Relaxed surfaces of Na2Ni3Cl8 (R-3m)

Miller indices refer to the conventional cell with roughly a = 7.2 Å, c = 19.2 Å. A slab's termination, or an adsorbate's site, needn't be the most stable one. Unless it was free, the lattice is the bulk crystal's, which may come from another functional.

A (10-14) slab (48 Cl, 12 Na and 18 Ni atoms), relaxed in r2SCAN+U:
78
Lattice="7.1157 0 0 0 20.8875 0 0 0 27.2915" pbc="T T F"
Cl 0 13.64 7.103
Cl 3.558 13.864 7.465
Ni 1.74 12.315 8.032
Ni 5.375 12.315 8.032
Cl 3.558 10.75 8.166
Cl 0 10.754 8.299
Na 3.558 7.927 8.752
Cl 1.94 16.611 9.29
Cl 5.176 16.611 9.29
Na 0 14.964 9.421
Cl 1.85 6.103 9.602
Cl 5.266 6.103 9.602
Ni 3.558 14.977 9.739
Cl 1.923 2.817 10.201
Cl 5.193 2.817 10.201
Ni 3.558 4.453 10.183
Cl 1.874 13.142 10.224
Cl 5.242 13.142 10.224
Na 3.558 0.887 11.105
Cl 3.558 18.917 11.146
Cl 0 18.932 11.208
Cl 3.558 8.502 11.36
Cl 0 8.583 11.441
Na 3.558 11.137 11.426
Ni 1.819 17.388 11.574
Ni 5.297 17.388 11.574
Ni 1.764 6.903 11.861
Ni 5.352 6.903 11.861
Cl 3.558 15.689 12.03
Na 0 2.617 12.067
Cl 0 15.712 12.071
Cl 3.558 5.347 12.384
Cl 0 5.385 12.388
Na 0 12.961 12.463
Cl 1.689 0.489 13.159
Cl 5.427 0.489 13.159
Cl 1.695 11.072 13.394
Cl 5.421 11.072 13.394
Ni 0 19.769 13.545
Ni 0 9.323 13.758
Cl 1.695 18.02 13.909
Cl 5.421 18.02 13.909
Cl 1.689 7.715 14.144
Cl 5.427 7.715 14.144
Na 0 16.13 14.84
Cl 0 2.82 14.914
Cl 3.558 2.858 14.918
Na 0 5.588 15.236
Cl 0 13.379 15.231
Cl 3.558 13.403 15.273
Ni 1.763 1.302 15.441
Ni 5.352 1.302 15.441
Ni 1.819 11.704 15.728
Ni 5.297 11.704 15.728
Na 3.558 17.955 15.877
Cl 0 20.51 15.861
Cl 3.558 20.59 15.942
Cl 0 10.16 16.095
Na 3.558 7.317 16.198
Cl 3.558 10.175 16.156
Ni 3.558 3.752 17.119
Cl 1.923 5.387 17.101
Cl 5.193 5.387 17.101
Cl 1.874 15.951 17.079
Cl 5.242 15.951 17.079
Ni 3.558 14.115 17.563
Cl 1.85 2.102 17.701
Cl 5.266 2.102 17.701
Na 0 14.128 17.881
Cl 1.94 12.481 18.013
Cl 5.176 12.481 18.013
Na 3.558 0.278 18.551
Cl 0 18.338 19.004
Cl 3.558 18.342 19.138
Ni 1.74 16.777 19.272
Ni 5.375 16.777 19.272
Cl 3.558 15.227 19.838
Cl 0 15.451 20.2

A (10-11) slab (32 Cl, 8 Na and 12 Ni atoms), relaxed in r2SCAN+U with the first 24 atoms held:
52
Lattice="7.1157 0 0 0 13.5322 0 0 0 25.1419" pbc="T T F"
Cl 3.558 3.679 10.708
Cl 0 10.445 10.708
Cl 0 3.69 10.808
Cl 3.558 10.456 10.808
Ni 1.779 5.254 11.284
Ni 5.337 5.254 11.284
Ni 1.779 12.02 11.284
Ni 5.337 12.02 11.284
Cl 0 0.052 11.761
Cl 3.558 6.818 11.761
Cl 3.558 0.063 11.86
Cl 0 6.829 11.86
Na 0 2.368 13.282
Na 3.558 9.134 13.282
Cl 1.694 4.581 13.603
Cl 5.422 4.581 13.603
Cl 1.864 11.347 13.603
Cl 5.252 11.347 13.603
Ni 0 6.189 14.22
Ni 3.558 12.955 14.22
Cl 1.864 1.032 14.837
Cl 5.252 1.032 14.837
Cl 1.694 7.798 14.837
Cl 5.422 7.798 14.837
Cl 1.903 2.792 7.615
Cl 5.212 2.792 7.615
Cl 1.655 9.558 7.615
Cl 5.461 9.558 7.615
Na 3.558 0.699 7.719
Na 0 7.466 7.719
Ni 3.558 4.182 8.435
Ni 0 10.948 8.435
Cl 1.892 5.914 8.925
Cl 5.223 5.914 8.925
Cl 1.665 12.68 8.925
Cl 5.45 12.68 8.925
Na 0 1.493 9.13
Na 3.558 8.259 9.13
Na 3.558 3.282 15.392
Na 0 10.048 15.392
Cl 0 5.516 16.571
Cl 3.558 12.282 16.571
Cl 3.558 5.509 16.992
Cl 0 12.275 16.992
Ni 1.741 0.361 17.064
Ni 5.375 0.361 17.064
Ni 1.817 7.127 17.064
Ni 5.298 7.127 17.064
Cl 0 1.767 17.778
Cl 3.558 8.533 17.778
Cl 3.558 1.667 17.858
Cl 0 8.433 17.858

A (20-25) slab (48 Cl, 12 Na and 18 Ni atoms), relaxed in r2SCAN+U:
78
Lattice="7.1157 0 0 -3.5579 16.4842 0 0 0 27.8385" pbc="T T F"
Cl 0 2.23 7.539
Na 0 12.62 7.596
Cl 0 15.555 7.731
Cl 3.558 2.264 7.823
Cl 1.634 7.195 7.849
Cl 5.482 7.195 7.849
Cl 3.558 15.579 7.792
Ni 1.725 0.669 8.019
Ni 5.391 0.669 8.019
Cl -1.686 10.561 7.968
Cl 1.686 10.561 7.968
Ni 0 8.812 8.171
Na 0 5.117 8.321
Na 3.558 6.575 9.623
Cl 1.864 4.26 10.244
Cl 5.252 4.26 10.244
Cl 1.877 0.82 10.324
Cl 5.239 0.82 10.324
Ni 3.558 2.595 10.3
Ni -1.788 10.826 10.344
Ni 1.788 10.826 10.344
Cl 0 12.486 10.26
Cl 3.558 12.53 10.32
Cl 0 9.172 10.519
Cl 3.558 9.209 10.482
Na 0 15.118 10.838
Na 0 0.153 12.294
Cl 3.558 6.114 12.51
Cl 0 6.157 12.635
Cl 3.558 2.813 12.703
Ni 1.78 4.506 12.652
Ni 5.336 4.506 12.652
Cl 0 2.859 12.775
Cl -1.876 11.07 12.763
Cl 1.876 11.07 12.763
Ni 3.558 12.773 12.754
Cl -1.858 14.505 12.773
Cl 1.858 14.505 12.773
Na 3.558 8.836 13.203
Na 0 10.361 14.638
Cl 1.7 4.693 15.065
Cl 5.416 4.693 15.065
Ni 0 6.425 15.086
Cl -1.682 8.127 15.078
Cl 1.682 8.127 15.078
Cl 3.558 16.34 15.063
Cl 0 16.385 15.136
Cl 3.558 13.041 15.205
Ni -1.778 14.693 15.187
Ni 1.778 14.693 15.187
Cl 0 13.084 15.329
Na 0 2.561 15.545
Na 3.558 4.08 17
Cl 3.558 10.025 17.322
Cl 0 9.989 17.359
Ni 3.558 0.119 17.539
Cl 1.877 1.893 17.516
Cl 5.239 1.893 17.516
Cl 0 6.667 17.52
Ni -1.77 8.371 17.497
Ni 1.77 8.371 17.497
Cl 3.558 6.711 17.58
Cl -1.694 14.938 17.595
Cl 1.694 14.938 17.595
Na 0 12.624 18.216
Na 3.558 14.081 19.52
Ni 3.558 10.385 19.669
Ni 1.725 2.044 19.821
Ni 5.391 2.044 19.821
Cl 1.872 8.636 19.873
Cl 5.244 8.636 19.873
Cl 3.558 0.448 20.017
Cl 0 3.617 20.049
Cl -1.924 12.003 19.99
Cl 1.924 12.003 19.99
Cl 3.558 3.641 20.111
Na 3.558 6.577 20.245
Cl 0 0.482 20.301

A (11-23) slab (64 Cl, 16 Na and 24 Ni atoms), relaxed in r2SCAN+U with the first 42 atoms held:
104
Lattice="12.3248 0 0 -4.1083 14.7268 0 0 0 27.2703" pbc="T T F"
Na 10.271 1.603 11.368
Ni -1.027 5.401 11.432
Ni 5.135 5.401 11.432
Na 8.217 8.967 11.368
Ni -3.081 12.764 11.432
Ni 3.081 12.764 11.432
Na 2.054 1.835 11.496
Na 0 9.198 11.496
Cl 0.978 6.62 12.008
Cl -1.076 13.983 12.008
Cl 7.14 6.538 12.157
Cl 5.086 13.901 12.157
Cl -0.098 3.363 12.34
Cl 6.162 3.381 12.349
Cl -2.152 10.727 12.34
Cl 4.108 10.744 12.349
Ni 8.217 4.541 12.99
Ni 6.162 11.905 12.99
Cl 4.206 5.719 13.64
Cl 10.271 5.702 13.63
Cl 2.152 13.083 13.64
Cl 8.217 13.065 13.63
Cl 9.293 2.545 13.823
Cl 7.239 9.908 13.823
Cl 3.13 2.463 13.972
Cl 1.076 9.826 13.972
Ni -1.027 3.682 14.547
Ni 5.135 3.682 14.547
Na 2.054 7.247 14.483
Ni -3.081 11.045 14.547
Ni 3.081 11.045 14.547
Na 0 14.611 14.483
Na 8.217 0.116 14.611
Na 6.162 7.479 14.611
Cl 7.14 4.901 15.123
Cl 5.086 12.264 15.123
Cl 0.978 4.819 15.272
Cl -1.076 12.182 15.272
Cl 6.064 1.644 15.455
Cl 0 1.662 15.464
Cl -2.054 9.025 15.464
Cl 4.01 9.008 15.455
Cl 9.789 5.981 7.204
Cl 7.735 13.345 7.204
Cl 6.273 1.923 7.446
Cl 4.219 9.287 7.446
Cl 3.196 6.034 7.765
Cl 1.142 13.397 7.765
Na 4.242 3.455 8.243
Na 2.188 10.818 8.243
Na 8.302 3.715 8.255
Na 6.248 11.078 8.255
Ni 7.116 0.046 8.54
Ni -1.022 6.849 8.505
Ni 5.062 7.409 8.54
Ni -3.076 14.212 8.505
Cl 2.881 0.842 8.862
Cl 9.113 1.151 8.899
Cl 0.827 8.205 8.862
Cl 7.059 8.514 8.899
Cl 6.097 5.277 9.219
Cl 4.043 12.641 9.219
Cl 0.102 4.975 9.286
Cl -1.952 12.338 9.286
Ni 2.097 6.254 9.863
Ni 0.043 13.617 9.863
Cl 0.075 0.053 10.527
Cl -1.979 7.416 10.527
Cl 6.07 0.111 10.66
Cl 3.174 4.244 10.685
Cl 4.016 7.475 10.66
Cl 1.12 11.608 10.685
Cl 9.306 4.216 10.852
Cl 7.252 11.579 10.852
Ni 2.008 2.827 16.159
Ni -0.046 10.191 16.159
Cl 10.362 3.949 16.73
Cl 4.065 4.007 16.736
Cl 8.308 11.312 16.73
Cl 2.011 11.371 16.736
Cl 9.247 0.703 17.07
Cl 3.187 0.866 17.085
Cl 7.193 8.066 17.07
Cl 1.133 8.23 17.085
Ni 5.172 2.052 17.558
Na 8.346 5.558 17.555
Ni 3.117 9.415 17.558
Na 6.291 12.922 17.555
Ni 11.336 1.927 17.737
Na -0.081 5.732 17.748
Ni 9.282 9.29 17.737
Na -2.136 13.096 17.748
Cl 0.976 3.191 18.284
Cl -1.078 10.554 18.284
Cl 6.849 3.449 18.518
Cl 10.154 7.258 18.53
Cl 4.795 10.812 18.518
Cl 8.1 14.621 18.53
Cl 6.206 0.342 18.793
Cl 4.152 7.705 18.793
Ni 8.13 1.582 18.875
Ni 6.076 8.945 18.875
Cl 10.04 2.35 19.759
Cl 7.986 9.713 19.759
